Relaxed structures: Pnnm PtO2(010) on P63/mmc BN(0001)

4 cells of PtO2(010) on 10 of BN(0001), with [100] along [1-100]; the film is strained by −0.8% and −3.7% in the plane and +2.9% along its normal. The learned potential PET-MAD placed the film on the substrate, for up to three pairs of terminations. DFT then relaxed up to 6 Å on each side of the interface, with the rest of the substrate held and the rest of the film rigid, and the same atoms of each slab alone.

The interface (60 B, 60 N, 80 O and 40 Pt atoms), relaxed in r2SCAN+rVV10:
240
Lattice="0 4.3341 0 -12.5114 0 0 0 0 56" pbc="T T F"
N -11.244 0.723 6.813
N -8.742 0.723 6.813
N -6.239 0.723 6.813
N -3.737 0.723 6.813
N -1.235 0.723 6.813
B -12.495 1.445 6.814
B -9.992 1.445 6.814
B -7.49 1.445 6.814
B -4.988 1.445 6.814
B -2.486 1.445 6.814
N -12.495 2.89 6.813
N -9.993 2.89 6.813
N -7.49 2.89 6.813
N -4.988 2.89 6.813
N -2.486 2.89 6.813
B -11.244 3.612 6.814
B -8.741 3.612 6.814
B -6.239 3.612 6.814
B -3.737 3.612 6.814
B -1.234 3.612 6.814
B -11.27 0.713 10.137
B -8.768 0.713 10.137
B -6.265 0.713 10.137
B -3.763 0.713 10.137
B -1.261 0.713 10.137
N -10.019 1.436 10.137
N -7.517 1.436 10.137
N -5.014 1.436 10.137
N -2.512 1.436 10.137
N -0.01 1.436 10.137
B -10.019 2.88 10.137
B -7.516 2.88 10.137
B -5.014 2.88 10.137
B -2.512 2.88 10.137
B -0.01 2.88 10.137
N -11.27 3.603 10.137
N -8.768 3.603 10.137
N -6.266 3.603 10.137
N -3.763 3.603 10.137
N -1.261 3.603 10.137
N -11.26 0.722 13.505
N -8.758 0.722 13.505
N -6.256 0.722 13.505
N -3.753 0.722 13.505
N -1.251 0.722 13.505
B -10.009 1.445 13.505
B -7.507 1.445 13.505
B -5.005 1.445 13.505
B -2.502 1.445 13.505
B 0 1.445 13.505
N -10.009 2.889 13.505
N -7.507 2.889 13.505
N -5.005 2.889 13.505
N -2.502 2.889 13.505
N 0 2.889 13.505
B -11.26 3.612 13.505
B -8.758 3.612 13.505
B -6.256 3.612 13.505
B -3.753 3.612 13.505
B -1.251 3.612 13.505
B -11.26 0.722 16.741
B -8.758 0.722 16.741
B -6.256 0.722 16.741
B -3.753 0.722 16.741
B -1.251 0.722 16.741
N -10.009 1.445 16.741
N -7.507 1.445 16.741
N -5.005 1.445 16.741
N -2.502 1.445 16.741
N 0 1.445 16.741
B -10.009 2.889 16.741
B -7.507 2.889 16.741
B -5.005 2.889 16.741
B -2.502 2.889 16.741
B 0 2.889 16.741
N -11.26 3.612 16.741
N -8.758 3.612 16.741
N -6.256 3.612 16.741
N -3.753 3.612 16.741
N -1.251 3.612 16.741
N -11.266 0.762 20.02
N -8.762 0.763 20.037
N -6.26 0.76 20.037
N -3.759 0.764 20.02
N -1.254 0.761 20.01
B -10.014 1.483 20.032
B -7.51 1.484 20.042
B -5.011 1.485 20.033
B -2.506 1.483 20.016
B -0.004 1.486 20.016
N -10.011 2.928 20.029
N -7.511 2.929 20.039
N -5.006 2.93 20.029
N -2.506 2.928 20.013
N -0.003 2.931 20.013
B -6.259 3.649 20.039
B -11.262 3.651 20.024
B -8.762 3.652 20.039
B -3.756 3.653 20.024
B -1.256 3.651 20.015
B -1.26 0.844 23.24
B -2.508 3.011 23.243
B -0.009 3.011 23.242
N -11.269 3.732 23.244
N -3.76 3.73 23.244
N -1.259 3.735 23.206
B -11.269 0.841 23.265
B -8.767 0.838 23.312
B -6.264 0.838 23.312
B -3.762 0.839 23.265
N -10.018 1.562 23.289
N -7.516 1.559 23.316
N -5.013 1.561 23.289
N -2.512 1.565 23.254
N -0.008 1.565 23.254
B -10.019 3.008 23.299
B -7.514 3.006 23.339
B -5.011 3.007 23.3
N -8.767 3.728 23.317
N -6.262 3.729 23.318
O -1.265 2.845 26.047
O -7.52 2.861 26.049
O -10.646 2.854 26.053
O -4.396 2.853 26.053
Pt -12.214 2.521 27.195
Pt -9.084 2.525 27.193
Pt -5.958 2.523 27.196
Pt -2.828 2.522 27.195
O -12.213 4.196 28.343
O -9.085 4.198 28.34
O -5.959 4.197 28.343
O -2.83 4.198 28.341
O -10.646 2.036 28.353
O -7.522 2.034 28.356
O -4.393 2.037 28.354
O -1.265 2.035 28.357
Pt -10.648 0.423 29.505
Pt -7.522 0.421 29.507
Pt -4.394 0.422 29.505
Pt -1.266 0.421 29.506
O -12.213 1.002 30.619
O -9.086 1.006 30.619
O -5.958 1.004 30.618
O -2.83 1.002 30.619
O -10.648 3.166 30.734
O -7.52 3.163 30.733
O -4.393 3.167 30.734
O -1.263 3.166 30.737
Pt -12.211 2.576 31.839
Pt -9.084 2.578 31.839
Pt -5.957 2.577 31.838
Pt -2.829 2.578 31.838
O -10.648 2.001 32.955
O -7.52 2.001 32.955
O -4.393 2.001 32.955
O -1.265 2.001 32.955
O -12.212 4.168 33.036
O -9.084 4.168 33.036
O -5.956 4.168 33.036
O -2.829 4.168 33.036
Pt -10.649 0.406 34.16
Pt -7.521 0.406 34.16
Pt -4.393 0.406 34.16
Pt -1.265 0.406 34.16
O -12.212 0.98 35.282
O -9.085 0.98 35.282
O -5.957 0.98 35.282
O -2.829 0.98 35.282
O -10.649 3.147 35.366
O -7.521 3.147 35.366
O -4.393 3.147 35.366
O -1.265 3.147 35.366
Pt -12.212 2.574 36.489
Pt -9.085 2.574 36.489
Pt -5.957 2.574 36.489
Pt -2.829 2.574 36.489
O -10.648 2.001 37.613
O -7.52 2.001 37.613
O -4.393 2.001 37.613
O -1.265 2.001 37.613
O -12.212 4.168 37.694
O -9.084 4.168 37.694
O -5.956 4.168 37.694
O -2.829 4.168 37.694
Pt -10.649 0.406 38.817
Pt -7.521 0.406 38.817
Pt -4.393 0.406 38.817
Pt -1.265 0.406 38.817
O -12.212 0.98 39.94
O -9.085 0.98 39.94
O -5.957 0.98 39.94
O -2.829 0.98 39.94
O -10.649 3.147 40.024
O -7.521 3.147 40.024
O -4.393 3.147 40.024
O -1.265 3.147 40.024
Pt -12.212 2.574 41.147
Pt -9.085 2.574 41.147
Pt -5.957 2.574 41.147
Pt -2.829 2.574 41.147
O -10.648 2.001 42.27
O -7.52 2.001 42.27
O -4.393 2.001 42.27
O -1.265 2.001 42.27
O -12.212 4.168 42.352
O -9.084 4.168 42.352
O -5.956 4.168 42.352
O -2.829 4.168 42.352
Pt -10.649 0.406 43.475
Pt -7.521 0.406 43.475
Pt -4.393 0.406 43.475
Pt -1.265 0.406 43.475
O -12.213 0.991 44.588
O -9.085 0.991 44.588
O -5.957 0.991 44.588
O -2.829 0.991 44.588
O -10.65 3.15 44.67
O -7.522 3.15 44.67
O -4.394 3.15 44.67
O -1.266 3.15 44.67
Pt -12.214 2.576 45.792
Pt -9.086 2.576 45.792
Pt -5.959 2.576 45.792
Pt -2.831 2.576 45.792
O -12.215 4.177 46.932
O -9.087 4.177 46.932
O -5.959 4.177 46.932
O -2.831 4.177 46.932
O -10.65 2.036 46.992
O -7.523 2.036 46.992
O -4.395 2.036 46.992
O -1.267 2.036 46.992
Pt -10.651 0.36 48.073
Pt -7.523 0.36 48.073
Pt -4.395 0.36 48.073
Pt -1.267 0.36 48.073
O -12.214 0.735 49.196
O -9.086 0.735 49.196
O -5.958 0.735 49.196
O -2.83 0.735 49.196

The strained slab of Pnnm PtO2(010) alone (80 O and 40 Pt atoms), relaxed in r2SCAN+rVV10:
120
Lattice="0 4.3341 0 -12.5114 0 0 0 0 38.4" pbc="T T F"
O -10.649 2.918 7.62
O -7.521 2.917 7.62
O -4.393 2.918 7.62
O -1.265 2.917 7.62
Pt -12.213 2.583 8.749
Pt -9.085 2.582 8.748
Pt -5.957 2.583 8.749
Pt -2.829 2.583 8.749
O -10.649 2.079 9.901
O -7.521 2.079 9.901
O -4.393 2.079 9.9
O -1.265 2.079 9.901
O -12.211 4.248 9.897
O -9.084 4.247 9.896
O -5.957 4.248 9.897
O -2.828 4.248 9.896
Pt -10.647 0.473 11.058
Pt -7.52 0.473 11.058
Pt -4.392 0.472 11.058
Pt -1.264 0.472 11.058
O -12.212 1.046 12.17
O -9.084 1.046 12.171
O -5.956 1.046 12.17
O -2.828 1.047 12.169
O -10.648 3.215 12.28
O -7.52 3.215 12.28
O -4.392 3.214 12.28
O -1.264 3.215 12.28
Pt -12.212 2.624 13.383
Pt -9.084 2.625 13.383
Pt -5.956 2.624 13.383
Pt -2.828 2.624 13.383
O -10.648 2.049 14.498
O -7.52 2.049 14.498
O -4.392 2.049 14.498
O -1.264 2.049 14.498
O -12.212 4.216 14.579
O -9.084 4.216 14.579
O -5.956 4.216 14.579
O -2.828 4.216 14.579
Pt -10.648 0.455 15.703
Pt -7.52 0.455 15.703
Pt -4.392 0.455 15.703
Pt -1.264 0.455 15.703
O -12.212 1.029 16.826
O -9.084 1.029 16.826
O -5.956 1.029 16.826
O -2.828 1.029 16.826
O -10.648 3.196 16.909
O -7.52 3.196 16.909
O -4.392 3.196 16.909
O -1.264 3.196 16.909
Pt -12.212 2.622 18.032
Pt -9.084 2.622 18.032
Pt -5.956 2.622 18.032
Pt -2.828 2.622 18.032
O -10.648 2.049 19.156
O -7.52 2.049 19.156
O -4.392 2.049 19.156
O -1.264 2.049 19.156
O -12.212 4.216 19.237
O -9.084 4.216 19.237
O -5.956 4.216 19.237
O -2.828 4.216 19.237
Pt -10.648 0.455 20.36
Pt -7.52 0.455 20.36
Pt -4.392 0.455 20.36
Pt -1.264 0.455 20.36
O -12.212 1.029 21.483
O -9.084 1.029 21.483
O -5.956 1.029 21.483
O -2.828 1.029 21.483
O -10.648 3.196 21.567
O -7.52 3.196 21.567
O -4.392 3.196 21.567
O -1.264 3.196 21.567
Pt -12.212 2.622 22.69
Pt -9.084 2.622 22.69
Pt -5.956 2.622 22.69
Pt -2.828 2.622 22.69
O -10.648 2.049 23.814
O -7.52 2.049 23.814
O -4.392 2.049 23.814
O -1.264 2.049 23.814
O -12.212 4.216 23.895
O -9.084 4.216 23.895
O -5.956 4.216 23.895
O -2.828 4.216 23.895
Pt -10.648 0.455 25.018
Pt -7.52 0.455 25.018
Pt -4.392 0.455 25.018
Pt -1.264 0.455 25.018
O -12.213 1.039 26.131
O -9.085 1.039 26.131
O -5.957 1.039 26.131
O -2.829 1.039 26.131
O -10.649 3.198 26.213
O -7.521 3.198 26.213
O -4.394 3.198 26.213
O -1.266 3.198 26.213
Pt -12.214 2.624 27.335
Pt -9.086 2.624 27.335
Pt -5.958 2.624 27.335
Pt -2.83 2.624 27.335
O -10.65 2.084 28.535
O -7.522 2.084 28.535
O -4.394 2.084 28.535
O -1.266 2.084 28.535
O -12.214 4.226 28.475
O -9.086 4.226 28.475
O -5.959 4.226 28.475
O -2.831 4.226 28.475
Pt -10.65 0.408 29.616
Pt -7.522 0.408 29.616
Pt -4.395 0.408 29.616
Pt -1.267 0.408 29.616
O -12.213 0.783 30.739
O -9.085 0.783 30.739
O -5.958 0.783 30.739
O -2.83 0.783 30.739
